Relaxed structures from a DFT study of MoO2Cl2 adsorbed on θ-TaN(0001), with a full layer of NH in the places of the next N

They can include metastable forms and reference structures, such as a clean host or a free molecule. Learned potentials proposed many of the starting structures, and made any amorphous part.

A slab (Cl2H12MoN48O2Ta48), relaxed in r2SCAN+rVV10 with the first 36 atoms held:
113
Lattice="10.1499 0 0 -5.0749 8.79 0 0 0 32" pbc="T T F"
Ta 0 0 5
Ta 5.075 0 5
Ta 2.537 1.465 5
Ta 7.612 1.465 5
Ta 0 2.93 5
Ta 5.075 2.93 5
Ta -2.537 4.395 5
Ta 2.537 4.395 5
Ta 0 5.86 5
Ta 5.075 5.86 5
Ta -2.537 7.325 5
Ta 2.537 7.325 5
N 3.383 0 6.44
N 8.458 0 6.44
N 0.846 1.465 6.44
N 5.921 1.465 6.44
N -1.692 2.93 6.44
N 3.383 2.93 6.44
N 0.846 4.395 6.44
N 5.921 4.395 6.44
N -1.692 5.86 6.44
N 3.383 5.86 6.44
N -4.229 7.325 6.44
N 0.846 7.325 6.44
Ta 0 0 7.88
Ta 5.075 0 7.88
Ta 2.537 1.465 7.88
Ta 7.612 1.465 7.88
Ta 0 2.93 7.88
Ta 5.075 2.93 7.88
Ta -2.537 4.395 7.88
Ta 2.537 4.395 7.88
Ta 0 5.86 7.88
Ta 5.075 5.86 7.88
Ta -2.537 7.325 7.88
Ta 2.537 7.325 7.88
N 3.383 0 9.313
N 8.458 0 9.313
N 0.845 1.464 9.313
N 5.921 1.465 9.313
N -1.692 2.929 9.313
N 3.383 2.929 9.313
N 0.846 4.394 9.313
N 5.92 4.395 9.313
N -1.692 5.859 9.313
N 3.383 5.859 9.313
N -4.23 7.324 9.313
N 0.846 7.324 9.312
Ta 2.536 1.464 10.77
Ta 7.612 1.464 10.771
Ta -0.001 2.928 10.771
Ta 5.074 2.929 10.771
Ta 2.537 4.393 10.771
Ta 7.611 4.394 10.77
Ta -0.001 5.858 10.768
Ta 5.074 5.859 10.771
Ta -2.539 7.324 10.77
Ta 2.538 7.324 10.769
Ta -0.001 8.789 10.768
Ta 5.074 8.789 10.771
N 8.457 0 12.175
N 0.845 1.464 12.175
N 5.92 1.463 12.174
N -1.692 2.93 12.176
N 3.383 2.928 12.176
N 0.845 4.395 12.174
N 5.919 4.394 12.175
N -1.693 5.859 12.172
N 3.382 5.858 12.175
N -4.229 7.324 12.175
N 0.846 7.324 12.17
N -1.692 8.789 12.172
Ta 2.534 1.462 13.637
Ta 7.611 1.466 13.642
Ta 0 2.93 13.642
Ta 5.075 2.926 13.642
Ta 2.536 4.39 13.641
Ta 7.609 4.394 13.635
Ta -0.001 5.859 13.631
Ta 5.073 5.859 13.64
Ta -2.54 7.324 13.639
Ta 2.539 7.323 13.635
Ta 0 8.787 13.631
Ta 5.074 8.788 13.64
N 3.386 0.003 14.861
N 8.456 0 14.869
N 0.846 1.466 14.869
N 5.918 1.461 14.867
N -1.69 2.934 14.87
N 3.385 2.928 14.87
N 0.844 4.401 14.867
N 5.921 4.397 14.869
N -1.688 5.859 14.86
N 3.381 5.861 14.869
N -4.229 7.325 14.866
N 0.85 7.326 14.853
H 3.432 0.039 15.872
H 5.883 1.404 15.879
H 0.857 1.472 15.882
H -1.689 2.947 15.882
H 3.387 2.925 15.882
H 5.932 4.403 15.882
H 0.818 4.474 15.878
H -1.674 5.827 15.871
H 3.368 5.87 15.881
H -4.19 7.328 15.878
H 0.855 7.319 15.866
H 3.372 8.788 15.881
O 0.133 5.932 17.696
O -0.171 8.709 17.713
Cl -2.933 6.995 18.178
Mo -0.672 7.245 18.413
Cl -0.305 7.271 20.648

A slab (Cl2H12MoN48O2Ta48), relaxed in r2SCAN+rVV10 with the first 36 atoms held:
113
Lattice="10.1499 0 0 -5.0749 8.79 0 0 0 32" pbc="T T F"
Ta 0 0 5
Ta 5.075 0 5
Ta 2.537 1.465 5
Ta 7.612 1.465 5
Ta 0 2.93 5
Ta 5.075 2.93 5
Ta -2.537 4.395 5
Ta 2.537 4.395 5
Ta 0 5.86 5
Ta 5.075 5.86 5
Ta -2.537 7.325 5
Ta 2.537 7.325 5
N 3.383 0 6.44
N 8.458 0 6.44
N 0.846 1.465 6.44
N 5.921 1.465 6.44
N -1.692 2.93 6.44
N 3.383 2.93 6.44
N 0.846 4.395 6.44
N 5.921 4.395 6.44
N -1.692 5.86 6.44
N 3.383 5.86 6.44
N -4.229 7.325 6.44
N 0.846 7.325 6.44
Ta 0 0 7.88
Ta 5.075 0 7.88
Ta 2.537 1.465 7.88
Ta 7.612 1.465 7.88
Ta 0 2.93 7.88
Ta 5.075 2.93 7.88
Ta -2.537 4.395 7.88
Ta 2.537 4.395 7.88
Ta 0 5.86 7.88
Ta 5.075 5.86 7.88
Ta -2.537 7.325 7.88
Ta 2.537 7.325 7.88
N 3.383 0 9.313
N 8.457 -0.001 9.313
N 0.845 1.464 9.313
N 5.92 1.465 9.313
N -1.692 2.929 9.313
N 3.383 2.929 9.313
N 0.846 4.394 9.313
N 5.92 4.394 9.313
N -1.692 5.859 9.312
N 3.382 5.859 9.313
N 0.846 7.325 9.313
N 5.92 7.324 9.312
Ta 5.074 -0.001 10.771
Ta 2.536 1.464 10.771
Ta 7.611 1.463 10.771
Ta -0.001 2.928 10.771
Ta 5.073 2.929 10.77
Ta 2.537 4.393 10.771
Ta 7.611 4.393 10.768
Ta 0 5.859 10.768
Ta 5.073 5.859 10.77
Ta -2.539 7.324 10.768
Ta 2.537 7.324 10.771
Ta 5.073 8.788 10.77
N 8.457 -0.001 12.176
N 0.845 1.463 12.176
N 5.92 1.465 12.176
N 3.382 2.929 12.176
N 8.458 2.929 12.174
N 0.844 4.393 12.174
N 5.92 4.395 12.172
N -1.691 5.859 12.168
N 3.382 5.859 12.175
N 0.844 7.325 12.174
N 5.92 7.323 12.172
N -1.693 8.788 12.175
Ta 5.073 0.001 13.643
Ta 2.536 1.461 13.64
Ta 7.61 1.465 13.641
Ta -0.001 2.926 13.643
Ta 5.072 2.931 13.639
Ta 2.534 4.393 13.64
Ta 7.61 4.393 13.631
Ta 0.003 5.858 13.631
Ta 5.072 5.858 13.64
Ta -2.539 7.322 13.631
Ta 2.534 7.324 13.64
Ta 5.073 8.785 13.639
N -1.69 5.859 14.849
N 8.458 0.002 14.869
N 0.847 1.461 14.87
N 5.922 1.47 14.87
N -1.692 2.935 14.869
N 3.382 2.93 14.869
N 0.844 4.395 14.867
N 5.923 4.396 14.86
N 3.382 5.861 14.869
N -4.227 7.326 14.859
N 0.845 7.327 14.867
N -1.693 8.787 14.868
H 8.469 0.008 15.881
H 0.853 1.452 15.883
H 5.925 1.485 15.883
H 3.393 2.932 15.881
H 8.43 2.972 15.881
H 0.826 4.42 15.88
H 5.991 4.404 15.872
H -1.633 5.855 15.86
H 3.399 5.865 15.881
H -4.155 7.343 15.871
H 0.826 7.308 15.879
H -1.731 8.754 15.881
O -3.005 7.397 17.707
O 7.043 4.596 17.75
Cl -0.123 5.892 18.144
Mo -2.395 5.982 18.424
Cl -2.711 6.033 20.668

A slab (Cl2H12MoN48O2Ta48), relaxed in r2SCAN+rVV10 with the first 36 atoms held:
113
Lattice="10.1499 0 0 -5.0749 8.79 0 0 0 32" pbc="T T F"
Ta 0 0 5
Ta 5.075 0 5
Ta 2.537 1.465 5
Ta 7.612 1.465 5
Ta 0 2.93 5
Ta 5.075 2.93 5
Ta -2.537 4.395 5
Ta 2.537 4.395 5
Ta 0 5.86 5
Ta 5.075 5.86 5
Ta -2.537 7.325 5
Ta 2.537 7.325 5
N 3.383 0 6.44
N 8.458 0 6.44
N 0.846 1.465 6.44
N 5.921 1.465 6.44
N -1.692 2.93 6.44
N 3.383 2.93 6.44
N 0.846 4.395 6.44
N 5.921 4.395 6.44
N -1.692 5.86 6.44
N 3.383 5.86 6.44
N -4.229 7.325 6.44
N 0.846 7.325 6.44
Ta 0 0 7.88
Ta 5.075 0 7.88
Ta 2.537 1.465 7.88
Ta 7.612 1.465 7.88
Ta 0 2.93 7.88
Ta 5.075 2.93 7.88
Ta -2.537 4.395 7.88
Ta 2.537 4.395 7.88
Ta 0 5.86 7.88
Ta 5.075 5.86 7.88
Ta -2.537 7.325 7.88
Ta 2.537 7.325 7.88
N 3.383 -0.001 9.313
N 0.846 1.465 9.313
N 5.92 1.464 9.313
N -1.692 2.93 9.313
N 3.383 2.93 9.313
N 0.846 4.395 9.313
N 5.92 4.394 9.313
N -1.692 5.86 9.313
N 3.383 5.859 9.313
N -4.229 7.324 9.313
N 0.845 7.324 9.313
N 3.383 8.789 9.312
Ta 2.537 1.464 10.77
Ta 7.611 1.464 10.768
Ta -0.001 2.929 10.77
Ta 5.074 2.928 10.771
Ta 2.537 4.393 10.771
Ta 7.612 4.394 10.77
Ta -0.001 5.859 10.771
Ta 5.074 5.858 10.771
Ta -2.538 7.323 10.771
Ta 2.536 7.323 10.769
Ta -0.002 8.788 10.771
Ta 5.074 8.788 10.768
N 0.845 1.464 12.173
N 5.921 1.463 12.174
N 3.383 2.929 12.175
N 8.458 2.929 12.173
N 0.845 4.394 12.175
N 5.92 4.393 12.176
N -1.692 5.86 12.175
N 3.384 5.858 12.175
N 0.844 7.325 12.175
N 5.919 7.324 12.174
N -1.693 8.789 12.176
N 3.382 8.788 12.17
Ta 5.071 0 13.641
Ta 2.537 1.465 13.637
Ta 7.612 1.462 13.632
Ta -0.001 2.93 13.639
Ta 5.074 2.925 13.642
Ta -2.538 4.394 13.636
Ta 2.536 4.393 13.641
Ta -0.001 5.858 13.641
Ta 5.076 5.857 13.641
Ta -2.541 7.322 13.642
Ta 2.535 7.32 13.633
Ta 5.074 8.788 13.632
N 3.381 0.001 14.87
N 0.846 1.463 14.862
N 5.926 1.465 14.866
N 3.383 2.931 14.87
N 8.456 2.929 14.861
N 0.846 4.396 14.867
N 5.923 4.393 14.87
N -1.691 5.86 14.87
N 3.385 5.864 14.868
N -4.233 7.33 14.867
N 0.848 7.327 14.868
N 3.381 8.786 14.851
H 3.38 0.01 15.882
H 0.861 1.442 15.874
H 6.004 1.465 15.877
H 3.384 2.93 15.882
H 8.421 2.927 15.873
H 0.832 4.371 15.88
H 5.931 4.394 15.882
H -1.693 5.859 15.882
H 3.391 5.885 15.88
H 0.864 7.342 15.88
H 5.874 7.391 15.878
H 3.389 8.772 15.863
O 7.619 1.443 17.707
O 4.894 8.725 17.705
Cl 0.226 3.153 18.196
Mo 9.146 1.238 18.42
Cl 8.938 0.913 20.652

A slab (Cl2H12MoN48O2Ta48), relaxed in r2SCAN+rVV10 with the first 36 atoms held:
113
Lattice="10.1499 0 0 -5.0749 8.79 0 0 0 32" pbc="T T F"
Ta 0 0 5
Ta 5.075 0 5
Ta 2.537 1.465 5
Ta 7.612 1.465 5
Ta 0 2.93 5
Ta 5.075 2.93 5
Ta -2.537 4.395 5
Ta 2.537 4.395 5
Ta 0 5.86 5
Ta 5.075 5.86 5
Ta -2.537 7.325 5
Ta 2.537 7.325 5
N 3.383 0 6.44
N 8.458 0 6.44
N 0.846 1.465 6.44
N 5.921 1.465 6.44
N -1.692 2.93 6.44
N 3.383 2.93 6.44
N 0.846 4.395 6.44
N 5.921 4.395 6.44
N -1.692 5.86 6.44
N 3.383 5.86 6.44
N -4.229 7.325 6.44
N 0.846 7.325 6.44
Ta 0 0 7.88
Ta 5.075 0 7.88
Ta 2.537 1.465 7.88
Ta 7.612 1.465 7.88
Ta 0 2.93 7.88
Ta 5.075 2.93 7.88
Ta -2.537 4.395 7.88
Ta 2.537 4.395 7.88
Ta 0 5.86 7.88
Ta 5.075 5.86 7.88
Ta -2.537 7.325 7.88
Ta 2.537 7.325 7.88
N 3.382 -0.001 9.313
N 8.458 0 9.313
N 0.845 1.465 9.313
N 5.92 1.465 9.313
N -1.692 2.93 9.313
N 3.383 2.929 9.313
N 0.845 4.394 9.313
N 5.921 4.394 9.313
N -1.692 5.859 9.313
N 3.383 5.859 9.313
N -4.229 7.324 9.313
N 0.846 7.324 9.312
Ta 2.536 1.463 10.771
Ta 7.612 1.464 10.77
Ta -0.001 2.929 10.771
Ta 5.074 2.929 10.771
Ta 2.537 4.393 10.769
Ta 7.611 4.394 10.771
Ta -0.001 5.858 10.769
Ta 5.074 5.859 10.77
Ta -2.539 7.324 10.77
Ta 2.537 7.324 10.77
Ta -0.001 8.789 10.768
Ta 5.074 8.789 10.77
N 0.845 1.465 12.175
N 5.92 1.464 12.173
N -1.691 2.93 12.175
N 3.384 2.928 12.175
N 0.846 4.394 12.173
N 5.92 4.394 12.176
N -1.692 5.86 12.174
N 3.382 5.859 12.174
N 0.846 7.324 12.172
N 5.919 7.324 12.174
N -1.693 8.789 12.173
N 3.382 8.789 12.175
Ta 5.073 -0.001 13.629
Ta 2.535 1.462 13.64
Ta 7.61 1.466 13.637
Ta 0 2.93 13.643
Ta 5.076 2.927 13.642
Ta 2.537 4.389 13.633
Ta 7.611 4.395 13.64
Ta 0 5.856 13.634
Ta 5.074 5.859 13.638
Ta -2.541 7.324 13.64
Ta 2.537 7.322 13.641
Ta 5.073 8.789 13.636
N 8.456 0.005 14.864
N 0.845 1.465 14.87
N 5.922 1.46 14.865
N -1.69 2.931 14.87
N 3.384 2.931 14.868
N 0.849 4.4 14.864
N 5.92 4.396 14.87
N -1.69 5.864 14.868
N 3.385 5.857 14.862
N -4.229 7.326 14.865
N 0.84 7.326 14.854
N -1.688 8.789 14.867
H 3.419 0.004 15.879
H 8.473 0.027 15.876
H 5.931 1.402 15.877
H 0.844 1.465 15.883
H -1.689 2.926 15.882
H 3.378 2.95 15.881
H 5.915 4.403 15.883
H 0.891 4.464 15.875
H 3.355 5.822 15.874
H -1.667 5.873 15.88
H 5.897 7.332 15.877
H 0.81 7.378 15.865
O 1.863 5.76 17.714
O 1.28 8.495 17.739
Cl 4.428 7.732 18.177
Mo 2.208 7.256 18.44
Cl 1.847 7.157 20.674

A slab (Cl2H12MoN48O2Ta48, net moment 0.9 μB), relaxed in r2SCAN+rVV10 with the first 36 atoms held:
113
Lattice="10.1499 0 0 -5.0749 8.79 0 0 0 32" pbc="T T F"
Ta 0 0 5
Ta 5.075 0 5
Ta 2.537 1.465 5
Ta 7.612 1.465 5
Ta 0 2.93 5
Ta 5.075 2.93 5
Ta -2.537 4.395 5
Ta 2.537 4.395 5
Ta 0 5.86 5
Ta 5.075 5.86 5
Ta -2.537 7.325 5
Ta 2.537 7.325 5
N 3.383 0 6.44
N 8.458 0 6.44
N 0.846 1.465 6.44
N 5.921 1.465 6.44
N -1.692 2.93 6.44
N 3.383 2.93 6.44
N 0.846 4.395 6.44
N 5.921 4.395 6.44
N -1.692 5.86 6.44
N 3.383 5.86 6.44
N -4.229 7.325 6.44
N 0.846 7.325 6.44
Ta 0 0 7.88
Ta 5.075 0 7.88
Ta 2.537 1.465 7.88
Ta 7.612 1.465 7.88
Ta 0 2.93 7.88
Ta 5.075 2.93 7.88
Ta -2.537 4.395 7.88
Ta 2.537 4.395 7.88
Ta 0 5.86 7.88
Ta 5.075 5.86 7.88
Ta -2.537 7.325 7.88
Ta 2.537 7.325 7.88
N 3.383 -0.001 9.314
N 8.458 0 9.314
N 0.845 1.464 9.315
N 5.921 1.465 9.314
N -1.692 2.93 9.314
N 3.383 2.929 9.314
N 0.846 4.394 9.314
N 5.92 4.395 9.315
N -1.692 5.86 9.314
N 3.383 5.859 9.313
N -4.23 7.324 9.315
N 0.846 7.325 9.315
Ta 5.075 0.001 10.767
Ta 10.149 0 10.77
Ta 2.537 1.464 10.769
Ta 7.613 1.466 10.771
Ta -0.001 2.928 10.77
Ta 5.074 2.93 10.77
Ta -2.538 4.394 10.769
Ta 2.538 4.393 10.771
Ta 0 5.858 10.767
Ta 5.074 5.859 10.77
Ta -2.54 7.325 10.769
Ta 2.538 7.324 10.768
N 8.453 0.005 12.175
N 0.845 1.463 12.172
N 5.926 1.464 12.173
N 3.382 2.932 12.175
N 8.456 2.927 12.174
N 0.85 4.395 12.172
N 5.92 4.395 12.172
N -1.697 5.863 12.172
N 3.378 5.854 12.175
N -4.222 7.324 12.172
N 0.85 7.324 12.165
N -1.696 8.786 12.172
Ta 0.002 0.013 13.639
Ta 5.091 0.002 13.63
Ta 2.522 1.462 13.636
Ta 7.614 1.471 13.645
Ta 0.01 2.914 13.641
Ta 5.085 2.944 13.641
Ta 2.538 4.387 13.644
Ta 7.596 4.397 13.636
Ta 5.077 5.845 13.639
Ta 0.015 5.856 13.629
Ta -2.558 7.324 13.644
Ta 2.522 7.324 13.635
N 0.83 7.324 14.844
N 3.399 0.001 14.852
N 0.848 1.461 14.866
N 5.906 1.462 14.863
N -1.682 2.949 14.867
N 3.393 2.911 14.867
N 0.83 4.399 14.862
N 5.922 4.4 14.866
N -1.675 5.86 14.853
N 3.382 5.872 14.865
N 5.9 7.324 14.861
N 3.383 8.777 14.866
H 3.464 0.034 15.863
H 5.836 1.377 15.872
H 0.859 1.459 15.878
H 3.405 2.886 15.879
H -1.672 2.98 15.88
H 5.934 4.408 15.878
H 0.772 4.492 15.871
H -1.629 5.836 15.865
H 3.378 5.898 15.878
H -4.205 7.323 15.875
H 0.807 7.295 15.856
H 3.381 8.753 15.878
O 0.071 5.996 17.634
O 4.888 0.02 17.672
Cl -2.965 7.126 18.18
Mo -0.685 7.337 18.371
Cl -0.334 7.337 20.615

A slab (H12N48Ta48, net moment 1.6 μB), relaxed in r2SCAN+rVV10 with the first 36 atoms held:
108
Lattice="10.1499 0 0 -5.0749 8.79 0 0 0 28" pbc="T T F"
Ta 0 0 5
Ta 5.075 0 5
Ta 2.537 1.465 5
Ta 7.612 1.465 5
Ta 0 2.93 5
Ta 5.075 2.93 5
Ta -2.537 4.395 5
Ta 2.537 4.395 5
Ta 0 5.86 5
Ta 5.075 5.86 5
Ta -2.537 7.325 5
Ta 2.537 7.325 5
N 3.383 0 6.44
N 8.458 0 6.44
N 0.846 1.465 6.44
N 5.921 1.465 6.44
N -1.692 2.93 6.44
N 3.383 2.93 6.44
N 0.846 4.395 6.44
N 5.921 4.395 6.44
N -1.692 5.86 6.44
N 3.383 5.86 6.44
N -4.229 7.325 6.44
N 0.846 7.325 6.44
Ta 0 0 7.88
Ta 5.075 0 7.88
Ta 2.537 1.465 7.88
Ta 7.612 1.465 7.88
Ta 0 2.93 7.88
Ta 5.075 2.93 7.88
Ta -2.537 4.395 7.88
Ta 2.537 4.395 7.88
Ta 0 5.86 7.88
Ta 5.075 5.86 7.88
Ta -2.537 7.325 7.88
Ta 2.537 7.325 7.88
N 3.383 0 9.313
N 8.458 0 9.313
N 0.845 1.464 9.315
N 5.921 1.465 9.313
N -1.692 2.93 9.313
N 3.383 2.93 9.313
N 0.846 4.395 9.313
N 5.921 4.395 9.315
N -1.692 5.86 9.313
N 3.383 5.86 9.313
N -4.229 7.325 9.313
N 0.846 7.325 9.315
Ta 5.074 -0.001 10.769
Ta 2.537 1.464 10.769
Ta 7.612 1.464 10.77
Ta -0.001 2.929 10.77
Ta 5.074 2.929 10.77
Ta 2.537 4.394 10.77
Ta 7.612 4.394 10.769
Ta -0.001 5.859 10.77
Ta 5.074 5.859 10.769
Ta -2.538 7.324 10.77
Ta 2.537 7.324 10.769
Ta 5.074 8.789 10.77
N 8.455 0.003 12.175
N 0.845 1.464 12.173
N 5.925 1.464 12.175
N 3.381 2.933 12.175
N 8.456 2.926 12.174
N 0.85 4.394 12.175
N 5.92 4.394 12.172
N -1.694 5.863 12.175
N 3.38 5.856 12.175
N -4.226 7.324 12.175
N 0.845 7.324 12.173
N -1.694 8.785 12.175
Ta 0.005 0.009 13.637
Ta 2.524 1.464 13.636
Ta 7.612 1.464 13.641
Ta 0.006 2.917 13.637
Ta 5.081 2.94 13.637
Ta 2.537 4.394 13.64
Ta 7.598 4.394 13.636
Ta 5.08 5.848 13.637
Ta 0.006 5.87 13.637
Ta -2.538 7.324 13.641
Ta 2.523 7.324 13.636
Ta 0.006 8.777 13.637
N 3.39 0.011 14.869
N 0.846 1.464 14.87
N 5.91 1.466 14.87
N -1.685 2.942 14.869
N 3.389 2.92 14.869
N 0.834 4.395 14.87
N 5.921 4.395 14.87
N -1.686 5.85 14.869
N 3.389 5.871 14.868
N 0.847 7.325 14.87
N 5.909 7.325 14.87
N 3.389 8.781 14.869
H 3.402 0.033 15.88
H 0.849 1.469 15.88
H 5.892 1.467 15.882
H 3.401 2.906 15.881
H -1.673 2.964 15.88
H 0.817 4.402 15.882
H 5.925 4.4 15.88
H -1.675 5.836 15.881
H 3.399 5.892 15.88
H 0.848 7.328 15.88
H 5.894 7.329 15.882
H 3.398 8.768 15.881

A slab (Cl2H12MoN48O2Ta48, net moment 0.4 μB), relaxed in rev-vdW-DF2 with the first 36 atoms held:
113
Lattice="10.1844 0 0 -5.0922 8.8199 0 0 0 32.1088" pbc="T T F"
Ta 0 0 5.017
Ta 5.092 0 5.017
Ta 2.546 1.47 5.017
Ta 7.638 1.47 5.017
Ta 0 2.94 5.017
Ta 5.092 2.94 5.017
Ta -2.546 4.41 5.017
Ta 2.546 4.41 5.017
Ta 0 5.88 5.017
Ta 5.092 5.88 5.017
Ta -2.546 7.35 5.017
Ta 2.546 7.35 5.017
N 3.394 0 6.462
N 8.487 0 6.462
N 0.849 1.47 6.462
N 5.941 1.47 6.462
N -1.698 2.94 6.462
N 3.395 2.94 6.462
N 0.849 4.41 6.462
N 5.941 4.41 6.462
N -1.698 5.88 6.462
N 3.394 5.88 6.462
N -4.243 7.35 6.462
N 0.849 7.35 6.462
Ta 0 0 7.907
Ta 5.092 0 7.907
Ta 2.546 1.47 7.907
Ta 7.638 1.47 7.907
Ta 0 2.94 7.907
Ta 5.092 2.94 7.907
Ta -2.546 4.41 7.907
Ta 2.546 4.41 7.907
Ta 0 5.88 7.907
Ta 5.092 5.88 7.907
Ta -2.546 7.35 7.907
Ta 2.546 7.35 7.907
N 3.394 0 9.344
N 8.487 0 9.345
N 0.848 1.47 9.345
N 5.941 1.47 9.345
N -1.697 2.94 9.345
N 3.395 2.94 9.345
N 0.849 4.409 9.345
N 5.94 4.41 9.345
N -1.698 5.88 9.344
N 3.395 5.879 9.345
N -4.244 7.35 9.345
N 0.849 7.35 9.344
Ta 0 -0.001 10.807
Ta 5.092 -0.001 10.804
Ta 2.545 1.469 10.806
Ta 7.638 1.469 10.807
Ta -0.001 2.939 10.807
Ta 5.092 2.939 10.807
Ta 2.546 4.409 10.807
Ta 7.637 4.409 10.806
Ta 0 5.879 10.804
Ta 5.091 5.879 10.807
Ta -2.547 7.349 10.806
Ta 2.547 7.349 10.806
N 3.396 0 12.212
N 8.487 0.001 12.216
N 0.848 1.47 12.216
N 5.941 1.47 12.215
N -1.697 2.94 12.216
N 3.395 2.94 12.216
N 0.849 4.41 12.214
N 5.94 4.41 12.215
N -1.699 5.88 12.212
N 3.394 5.879 12.216
N 0.85 7.349 12.21
N -4.243 7.35 12.216
Ta 0 0 13.685
Ta 2.545 1.469 13.68
Ta 7.637 1.471 13.687
Ta 0 2.94 13.687
Ta 5.093 2.938 13.685
Ta 2.545 4.407 13.686
Ta 7.635 4.409 13.679
Ta -0.001 5.879 13.673
Ta 5.091 5.88 13.685
Ta 2.548 7.349 13.681
Ta -2.547 7.351 13.683
Ta 0.002 8.817 13.676
N 3.398 0.005 14.908
N 8.487 0.001 14.921
N 0.851 1.472 14.92
N 5.938 1.469 14.919
N -1.697 2.945 14.921
N 3.397 2.938 14.92
N 0.848 4.416 14.918
N 5.942 4.413 14.92
N -1.693 5.879 14.908
N 3.393 5.881 14.92
N -4.242 7.351 14.918
N 0.852 7.35 14.905
H 3.455 0.052 15.928
H 5.899 1.432 15.941
H 0.867 1.477 15.942
H 3.399 2.93 15.942
H -1.697 2.959 15.943
H 5.954 4.421 15.942
H 0.83 4.482 15.939
H -1.686 5.855 15.929
H 3.382 5.888 15.942
H -4.205 7.344 15.94
H 0.841 7.297 15.926
H 3.388 8.814 15.942
O 0.202 6.217 17.791
O 4.382 0.071 17.895
Cl -3.035 6.586 18.276
Mo -0.871 7.317 18.549
Cl -0.546 7.34 20.799

A slab (Cl2H12MoN48O2Ta48, net moment 0.4 μB), relaxed in vdW-DF2 with the first 36 atoms held:
113
Lattice="10.427 0 0 -5.2135 9.03 0 0 0 32.8736" pbc="T T F"
Ta 0 0 5.137
Ta 5.214 0 5.137
Ta 2.606 1.505 5.137
Ta 7.82 1.505 5.137
Ta 0 3.01 5.137
Ta 5.214 3.01 5.137
Ta -2.606 4.515 5.137
Ta 2.606 4.515 5.137
Ta 0 6.02 5.137
Ta 5.213 6.02 5.137
Ta -2.606 7.525 5.137
Ta 2.606 7.525 5.137
N 3.475 0 6.616
N 8.689 0 6.616
N 0.869 1.505 6.616
N 6.083 1.505 6.616
N -1.738 3.01 6.616
N 3.475 3.01 6.616
N 0.869 4.515 6.616
N 6.083 4.515 6.616
N -1.738 6.02 6.616
N 3.475 6.02 6.616
N -4.345 7.525 6.616
N 0.869 7.525 6.616
Ta 0 0 8.095
Ta 5.214 0 8.095
Ta 2.606 1.505 8.095
Ta 7.82 1.505 8.095
Ta 0 3.01 8.095
Ta 5.214 3.01 8.095
Ta -2.606 4.515 8.095
Ta 2.606 4.515 8.095
Ta 0 6.02 8.095
Ta 5.213 6.02 8.095
Ta -2.606 7.525 8.095
Ta 2.606 7.525 8.095
N 3.475 -0.001 9.566
N 8.689 0 9.567
N 0.868 1.504 9.566
N 6.082 1.505 9.566
N -1.738 3.009 9.566
N 3.475 3.01 9.566
N 0.869 4.514 9.566
N 6.082 4.514 9.566
N -1.739 6.019 9.565
N 3.475 6.019 9.567
N -4.345 7.525 9.566
N 0.869 7.525 9.566
Ta 5.213 -0.001 11.064
Ta 2.606 1.504 11.064
Ta 7.82 1.504 11.066
Ta -0.001 3.008 11.066
Ta 5.213 3.009 11.066
Ta 2.606 4.514 11.066
Ta 7.819 4.514 11.064
Ta -0.001 6.019 11.062
Ta 5.212 6.019 11.065
Ta -2.608 7.524 11.064
Ta 2.607 7.524 11.065
Ta 5.213 9.029 11.066
N 3.476 -0.001 12.503
N 8.689 -0.001 12.508
N 0.868 1.504 12.506
N 6.082 1.504 12.507
N -1.738 3.009 12.507
N 3.475 3.01 12.506
N 0.869 4.514 12.505
N 6.081 4.515 12.505
N -1.739 6.019 12.502
N 3.474 6.019 12.507
N -4.344 7.525 12.507
N 0.869 7.524 12.502
Ta 0 -0.001 14.014
Ta 2.605 1.503 14.005
Ta 7.819 1.505 14.015
Ta -0.001 3.008 14.015
Ta 5.213 3.009 14.014
Ta 2.605 4.513 14.015
Ta 7.815 4.513 14.006
Ta 0.001 6.019 13.999
Ta 5.211 6.02 14.011
Ta -2.607 7.525 14.012
Ta 2.607 7.525 14.014
Ta 0.002 9.027 14.009
N 3.479 0.005 15.242
N -1.734 6.014 15.239
N 0.868 7.522 15.247
N 8.69 0 15.259
N 0.872 1.506 15.257
N 6.079 1.506 15.258
N -1.737 3.014 15.258
N 3.476 3.008 15.256
N 0.866 4.519 15.255
N 6.083 4.517 15.254
N 3.474 6.02 15.259
N -4.344 7.526 15.254
H 3.488 0.053 16.26
H 0.896 1.504 16.274
H 6.059 1.493 16.275
H -1.738 3.031 16.276
H 3.473 2.991 16.274
H 6.101 4.538 16.272
H 0.847 4.565 16.272
H -1.689 5.985 16.253
H 3.474 6.024 16.276
H -4.329 7.505 16.271
H 0.823 7.473 16.263
H 3.476 9.025 16.277
O -0.25 6.579 18.161
O 3.505 0.021 18.378
Cl -3.546 6.269 18.632
Mo -1.531 7.43 18.971
Cl -1.22 7.41 21.268
